Relaxed structures: R-3c Al2O3(01-12) on Fm-3m Na2S(111)

3 cells of Al2O3(01-12) on 4 of Na2S(111), with [2-1-10] along [10-1]; the film is strained by +3.4% and −3.6% in the plane and +0.5% along its normal. The learned potential PET-MAD placed the film on the substrate, for up to three pairs of terminations. DFT then relaxed up to 6 Å on each side of the interface, with the rest of the substrate held and the rest of the film rigid, and the same atoms of each slab alone.

The interface (60 Al, 40 Na, 90 O and 20 S atoms), relaxed in r2SCAN+rVV10:
210
Lattice="4.5791 0 0 0 15.8626 0 0 0 48" pbc="T T F"
Na 2.295 1.322 6.683
Na 0.005 5.288 6.683
Na 2.295 9.253 6.683
Na 0.005 13.219 6.683
S 0.008 2.645 7.536
S 2.297 6.611 7.536
S 0.008 10.577 7.536
S 2.297 14.542 7.536
Na 0.011 0.006 8.513
Na 2.301 3.972 8.513
Na 0.011 7.937 8.513
Na 2.301 11.903 8.513
Na 4.573 2.64 10.365
Na 2.284 6.606 10.365
Na 4.573 10.572 10.365
Na 2.284 14.537 10.365
S 0 0 11.297
S 2.29 3.966 11.297
S 0 7.931 11.297
S 2.29 11.897 11.297
Na 2.29 1.322 12.232
Na 0 5.287 12.232
Na 2.29 9.253 12.232
Na 0 13.219 12.232
Na 0 0 14.101
Na 2.29 3.966 14.101
Na 0 7.931 14.101
Na 2.29 11.897 14.101
S 2.29 1.322 15.036
S 0 5.287 15.036
S 2.29 9.253 15.036
S 0 13.219 15.036
Na 0 2.644 15.97
Na 2.29 6.609 15.97
Na 0 10.575 15.97
Na 2.29 14.541 15.97
Na 2.29 1.322 17.84
Na 0 5.287 17.84
Na 2.29 9.253 17.84
Na 0 13.219 17.84
S 4.513 2.597 18.714
S 0.063 10.53 18.716
S 2.208 6.659 18.815
S 2.364 14.589 18.816
Na 2.17 4.015 19.567
Na 2.405 11.945 19.567
Na 4.439 7.874 19.782
Na 0.128 15.807 19.775
Na 4.21 2.609 21.424
Na 0.349 10.554 21.425
Na 2.595 14.591 21.845
Na 1.947 6.652 21.855
S 1.771 3.982 22.177
S 2.783 11.922 22.183
S 4.271 7.751 22.988
S 0.263 15.692 22.983
Na 3.897 5.017 23.396
Na 0.644 12.96 23.393
Na 1.95 1.707 23.473
Na 2.608 9.648 23.481
O 2.722 5.727 25.24
O 1.806 13.661 25.24
O 2.626 0.5 25.322
O 1.914 3.076 25.323
O 1.904 8.432 25.321
O 2.613 11.009 25.324
Al 3.419 7.471 25.397
Al 1.11 15.405 25.401
Al 1.308 4.786 25.727
Al 3.22 12.719 25.725
Al 3.339 2.159 25.823
Al 1.189 10.09 25.821
O 4.334 3.749 26.231
O 0.297 6.356 26.198
O 0.193 11.681 26.23
O 4.231 14.288 26.198
O 0.214 1.104 26.258
O 4.314 9.036 26.256
Al 1.105 2.571 27.036
Al 3.474 5.317 27.006
Al 1.167 7.831 26.987
Al 3.423 10.503 27.035
Al 1.053 13.248 27.006
Al 3.361 15.763 26.989
O 1.884 4.443 27.442
O 2.749 7.056 27.409
O 2.643 12.374 27.441
O 1.778 14.989 27.409
O 2.681 1.792 27.484
O 1.846 9.723 27.483
O 4.097 0.023 28.721
O 0.403 2.68 28.733
O 4.148 5.323 28.727
O 0.429 7.954 28.721
O 4.123 10.611 28.732
O 0.378 13.254 28.728
Al 3.404 1.843 29.136
Al 1.143 4.502 29.116
Al 3.412 7.145 29.101
Al 1.122 9.774 29.135
Al 3.384 12.433 29.116
Al 1.114 15.076 29.101
O 1.981 0.72 29.835
O 2.539 3.364 29.834
O 2.002 6.009 29.827
O 2.546 8.651 29.834
O 1.988 11.296 29.834
O 2.525 13.94 29.827
Al 1.127 2.235 30.532
Al 3.4 4.878 30.532
Al 1.127 7.522 30.532
Al 3.4 10.166 30.532
Al 1.127 12.81 30.532
Al 3.4 15.454 30.532
O 4.114 1.415 30.888
O 0.413 4.06 30.888
O 4.114 6.702 30.888
O 0.413 9.347 30.888
O 4.114 11.99 30.888
O 0.413 14.635 30.888
O 1.825 2.312 32.239
O 2.702 4.955 32.239
O 1.825 7.599 32.239
O 2.702 10.242 32.239
O 1.825 12.887 32.239
O 2.702 15.53 32.239
Al 3.415 1.491 32.595
Al 1.111 4.135 32.595
Al 3.415 6.779 32.595
Al 1.111 9.422 32.595
Al 3.415 12.066 32.595
Al 1.111 14.71 32.595
O 0.246 0.359 33.308
O 4.28 3.003 33.308
O 0.246 5.647 33.308
O 4.28 8.291 33.308
O 0.246 10.934 33.308
O 4.28 13.578 33.308
Al 1.111 1.871 34.021
Al 3.416 4.514 34.021
Al 1.111 7.158 34.021
Al 3.416 9.802 34.021
Al 1.111 12.446 34.021
Al 3.416 15.089 34.021
O 2.702 1.052 34.377
O 1.824 3.694 34.377
O 2.702 6.339 34.377
O 1.824 8.982 34.377
O 2.702 11.627 34.377
O 1.824 14.269 34.377
O 0.412 1.947 35.728
O 4.114 4.591 35.728
O 0.412 7.234 35.728
O 4.114 9.879 35.728
O 0.412 12.522 35.728
O 4.114 15.166 35.728
Al 3.401 1.126 36.084
Al 1.126 3.771 36.084
Al 3.401 6.414 36.084
Al 1.126 9.058 36.084
Al 3.401 11.701 36.084
Al 1.126 14.345 36.084
O 2.536 2.639 36.797
O 1.991 5.282 36.797
O 2.536 7.926 36.797
O 1.991 10.57 36.797
O 2.536 13.214 36.797
O 1.991 15.858 36.797
Al 1.129 1.509 37.508
Al 3.398 4.154 37.508
Al 1.129 6.797 37.508
Al 3.398 9.441 37.508
Al 1.129 12.084 37.508
Al 3.398 14.729 37.508
O 4.124 0.686 37.888
O 0.403 3.329 37.888
O 4.124 5.973 37.888
O 0.403 8.616 37.888
O 4.124 11.261 37.888
O 0.403 13.904 37.888
O 1.839 1.569 39.179
O 2.688 4.214 39.18
O 1.839 6.857 39.179
O 2.688 9.502 39.18
O 1.839 12.145 39.179
O 2.688 14.789 39.18
Al 3.439 0.777 39.616
Al 1.087 3.42 39.616
Al 3.439 6.065 39.616
Al 1.087 8.708 39.616
Al 3.439 11.352 39.616
Al 1.087 13.995 39.616
O 4.294 2.276 40.385
O 0.233 4.919 40.386
O 4.294 7.563 40.385
O 0.233 10.206 40.386
O 4.294 12.851 40.385
O 0.233 15.494 40.386
Al 1.246 1.211 40.922
Al 3.281 3.856 40.922
Al 1.246 6.499 40.922
Al 3.281 9.143 40.922
Al 1.246 11.786 40.922
Al 3.281 14.431 40.922
O 2.667 0.254 41.333
O 1.859 2.898 41.333
O 2.667 5.542 41.333
O 1.859 8.186 41.333
O 2.667 10.829 41.333
O 1.859 13.473 41.333

The strained slab of R-3c Al2O3(01-12) alone (60 Al and 90 O atoms), relaxed in r2SCAN+rVV10:
150
Lattice="4.5791 0 0 0 15.8626 0 0 0 30.24" pbc="T T F"
O 2.666 0.455 7.101
O 1.857 3.099 7.101
O 2.666 5.743 7.101
O 1.857 8.386 7.101
O 2.666 11.03 7.101
O 1.857 13.674 7.101
Al 3.28 2.144 7.508
Al 1.242 4.788 7.508
Al 3.28 7.432 7.508
Al 1.242 10.076 7.508
Al 3.281 12.719 7.508
Al 1.242 15.363 7.508
O 0.231 1.079 8.051
O 4.292 3.723 8.05
O 0.231 6.366 8.051
O 4.292 9.01 8.051
O 0.231 11.654 8.051
O 4.292 14.298 8.05
Al 1.088 2.581 8.813
Al 3.435 5.225 8.813
Al 1.088 7.868 8.813
Al 3.435 10.512 8.813
Al 1.088 13.156 8.813
Al 3.435 15.8 8.813
O 2.687 1.789 9.25
O 1.835 4.433 9.25
O 2.687 7.077 9.25
O 1.835 9.72 9.25
O 2.687 12.364 9.25
O 1.835 15.008 9.25
O 4.121 0.028 10.538
O 0.402 2.671 10.538
O 4.12 5.315 10.538
O 0.402 7.959 10.538
O 4.12 10.603 10.538
O 0.402 13.246 10.538
Al 3.397 1.849 10.924
Al 1.125 4.493 10.924
Al 3.397 7.136 10.924
Al 1.125 9.781 10.924
Al 3.397 12.424 10.924
Al 1.125 15.068 10.924
O 1.988 0.718 11.639
O 2.534 3.362 11.639
O 1.988 6.005 11.639
O 2.534 8.649 11.639
O 1.988 11.293 11.639
O 2.534 13.937 11.639
Al 1.124 2.232 12.339
Al 3.398 4.875 12.339
Al 1.124 7.519 12.339
Al 3.398 10.163 12.339
Al 1.124 12.807 12.339
Al 3.398 15.451 12.339
O 4.111 1.412 12.695
O 0.41 4.057 12.695
O 4.111 6.699 12.695
O 0.41 9.344 12.695
O 4.111 11.987 12.695
O 0.41 14.632 12.695
O 1.822 2.309 14.046
O 2.7 4.952 14.046
O 1.822 7.596 14.046
O 2.7 10.239 14.046
O 1.822 12.884 14.046
O 2.7 15.527 14.046
Al 3.413 1.488 14.402
Al 1.109 4.131 14.402
Al 3.413 6.776 14.402
Al 1.109 9.419 14.402
Al 3.413 12.063 14.402
Al 1.109 14.707 14.402
O 0.244 0.356 15.115
O 4.278 3 15.115
O 0.244 5.644 15.115
O 4.278 8.288 15.115
O 0.244 10.931 15.115
O 4.278 13.575 15.115
Al 1.109 1.868 15.828
Al 3.414 4.511 15.828
Al 1.109 7.155 15.828
Al 3.414 9.799 15.828
Al 1.109 12.443 15.828
Al 3.414 15.086 15.828
O 2.7 1.049 16.184
O 1.822 3.691 16.184
O 2.7 6.336 16.184
O 1.822 8.979 16.184
O 2.7 11.624 16.184
O 1.822 14.266 16.184
O 0.41 1.944 17.535
O 4.112 4.588 17.535
O 0.41 7.231 17.535
O 4.112 9.876 17.535
O 0.41 12.519 17.535
O 4.112 15.163 17.535
Al 3.398 1.123 17.891
Al 1.123 3.768 17.891
Al 3.398 6.411 17.891
Al 1.123 9.055 17.891
Al 3.398 11.698 17.891
Al 1.123 14.343 17.891
O 2.534 2.636 18.604
O 1.989 5.28 18.604
O 2.534 7.923 18.604
O 1.989 10.567 18.604
O 2.534 13.211 18.604
O 1.989 15.854 18.604
Al 1.126 1.506 19.315
Al 3.396 4.151 19.315
Al 1.126 6.794 19.315
Al 3.396 9.438 19.315
Al 1.126 12.081 19.315
Al 3.396 14.726 19.315
O 4.122 0.683 19.695
O 0.401 3.326 19.694
O 4.122 5.97 19.695
O 0.401 8.613 19.694
O 4.122 11.258 19.695
O 0.401 13.901 19.694
O 1.837 1.567 20.986
O 2.685 4.211 20.987
O 1.837 6.854 20.986
O 2.685 9.498 20.987
O 1.837 12.142 20.986
O 2.685 14.786 20.987
Al 3.437 0.774 21.423
Al 1.085 3.417 21.423
Al 3.437 6.062 21.423
Al 1.085 8.705 21.423
Al 3.437 11.35 21.423
Al 1.085 13.992 21.423
O 4.291 2.272 22.192
O 0.23 4.916 22.193
O 4.291 7.56 22.192
O 0.23 10.203 22.193
O 4.291 12.848 22.192
O 0.23 15.491 22.193
Al 1.244 1.208 22.729
Al 3.279 3.853 22.729
Al 1.244 6.496 22.729
Al 3.279 9.14 22.729
Al 1.244 11.783 22.729
Al 3.279 14.428 22.729
O 2.665 0.251 23.14
O 1.857 2.895 23.14
O 2.665 5.538 23.14
O 1.857 8.183 23.14
O 2.665 10.826 23.14
O 1.857 13.47 23.14
